Relaxed structures: CaI2 on Cu2WS4

In the stack, the two sheets are strained by up to about 3% to share a cell.

The stack (Ca18Cu22I36S44W11), relaxed in r2SCAN+rVV10:
131
Lattice="11.9605 0 0 -4.9521 26.4724 0 0 0 23.6283" pbc="T T F"
S 1.731 0.584 6.983
S 5.436 1.825 6.998
S 8.889 2.976 6.989
S 0.641 4.231 6.996
S 4.082 5.395 6.991
S 7.8 6.65 6.988
S -0.715 7.802 6.996
S 2.992 9.046 6.982
S 6.453 10.219 6.986
S -1.81 11.448 6.99
S 1.646 12.612 6.996
S 5.36 13.862 7.003
S 8.801 15.021 6.999
S 0.561 16.267 6.998
S 4.005 17.425 7.002
S 7.724 18.678 7.002
S -0.789 19.825 7.004
S 2.926 21.075 7.001
S 6.369 22.238 7.004
S -1.87 23.491 7.004
S 1.573 24.644 7.002
S 5.285 25.884 6.989
W 0.006 -0.002 8.274
Cu 5.984 0.001 8.299
Cu 9.556 1.19 8.291
Cu 1.189 2.407 8.29
W 7.163 2.412 8.284
Cu 4.764 3.624 8.288
W 2.362 4.817 8.292
Cu 8.344 4.814 8.268
Cu -0.038 6.012 8.288
Cu 3.539 7.222 8.28
W 9.523 7.215 8.287
Cu 7.138 8.446 8.285
Cu -1.269 9.624 8.293
W 4.723 9.625 8.268
Cu 2.318 10.826 8.29
W -0.086 12.033 8.282
Cu 5.911 12.035 8.297
Cu 9.47 13.231 8.284
Cu 1.099 14.437 8.292
W 7.081 14.444 8.299
Cu 4.683 15.645 8.296
W 2.282 16.844 8.299
Cu 8.268 16.848 8.293
Cu -0.123 18.032 8.299
W -2.514 19.254 8.3
Cu 3.462 19.25 8.298
Cu 7.05 20.462 8.3
Cu -1.326 21.659 8.294
W 4.647 21.657 8.301
Cu 2.243 22.847 8.294
W -0.146 24.064 8.3
Cu 5.825 24.065 8.298
Cu -2.539 25.283 8.291
S 7.74 0.703 9.605
S 11.386 1.717 9.573
S 2.944 3.103 9.603
S 6.585 4.147 9.564
S 10.104 5.485 9.575
S 1.78 6.54 9.59
S 5.307 7.897 9.553
S 8.946 8.924 9.609
S 0.494 10.317 9.586
S 4.14 11.333 9.584
S 7.663 12.727 9.608
S -0.672 13.755 9.577
S 2.861 15.121 9.599
S 6.5 16.165 9.599
S -1.941 17.529 9.602
S 1.704 18.56 9.606
S 5.227 19.939 9.605
S -3.087 20.976 9.601
S 0.434 22.341 9.6
S 4.065 23.377 9.605
S -4.359 24.757 9.582
S -0.723 25.781 9.609
I 2.86 0.665 13.071
I 10.551 2.141 13.109
I 6.302 3.59 13.121
I 2.046 5.064 13.093
I 9.739 6.559 13.104
I 5.488 8.02 13.13
I 1.236 9.472 13.102
I 8.926 10.96 13.071
I 4.668 12.443 13.095
I 0.414 13.897 13.101
I 8.107 15.363 13.071
I 3.837 16.848 13.065
I -0.426 18.315 13.081
I 7.271 19.774 13.073
I 3.004 21.248 13.058
I -1.267 22.728 13.075
I 6.428 24.185 13.093
I 2.174 25.649 13.078
Ca -2.167 13.406 14.85
Ca 5.535 14.886 14.847
Ca 1.277 16.352 14.849
Ca -2.991 17.817 14.846
Ca 4.706 19.29 14.842
Ca 0.447 20.762 14.845
Ca -3.818 22.228 14.849
Ca 3.876 23.694 14.849
Ca -0.382 25.172 14.845
Ca 0.309 0.168 14.851
Ca 8.005 1.635 14.86
Ca 3.741 3.107 14.858
Ca -0.516 4.585 14.858
Ca 7.186 6.051 14.865
Ca 2.92 7.517 14.863
Ca -1.342 8.998 14.855
Ca 6.364 10.471 14.858
Ca 2.102 11.936 14.857
I 5.444 1.144 16.616
I 1.184 2.617 16.617
I 8.884 4.09 16.62
I 4.621 5.559 16.62
I 0.358 7.033 16.619
I 8.06 8.506 16.62
I 3.797 9.976 16.618
I -0.466 11.444 16.614
I 7.234 12.917 16.615
I 2.974 14.389 16.616
I -1.29 15.857 16.613
I 6.408 17.328 16.613
I 2.147 18.799 16.613
I -2.117 20.268 16.612
I 5.581 21.736 16.614
I 1.318 23.208 16.613
I -2.942 24.681 16.613
I 4.755 26.149 16.614
